Relaxed point defects in FeAl2Te4 (I-4)

Each is one defect in a periodic cell, named by the atoms that it adds and removes. Nearby atoms may have rearranged, and its site needn't be the most stable one. Unless it was free, the lattice is the bulk crystal's, which may come from another functional.

One interstitial H atom (Al4Fe2HTe8, net moment 1 μB), relaxed in r2SCAN with the lattice free:
15
Lattice="-6.0732 -0.0248 0.0227 3.0266 3.0506 5.8801 -2.9769 9.1223 -5.8909" pbc="T T T"
H -8.378 7.949 -4.891
Te -4.68 7.652 -4.337
Al -3.078 6.059 -2.954
Te -4.608 4.432 -1.56
Te -1.486 7.655 -1.575
Te -4.59 10.592 -1.599
Al -3.067 9.118 -0.052
Al -3.031 2.99 -0.013
Fe -0.006 6.058 -0.045
Fe 0.05 12.044 0.063
Te -4.497 1.442 1.535
Te -1.587 4.601 1.499
Te -4.531 7.557 1.499
Al -0.002 3.04 2.912
Te 1.589 4.529 4.394
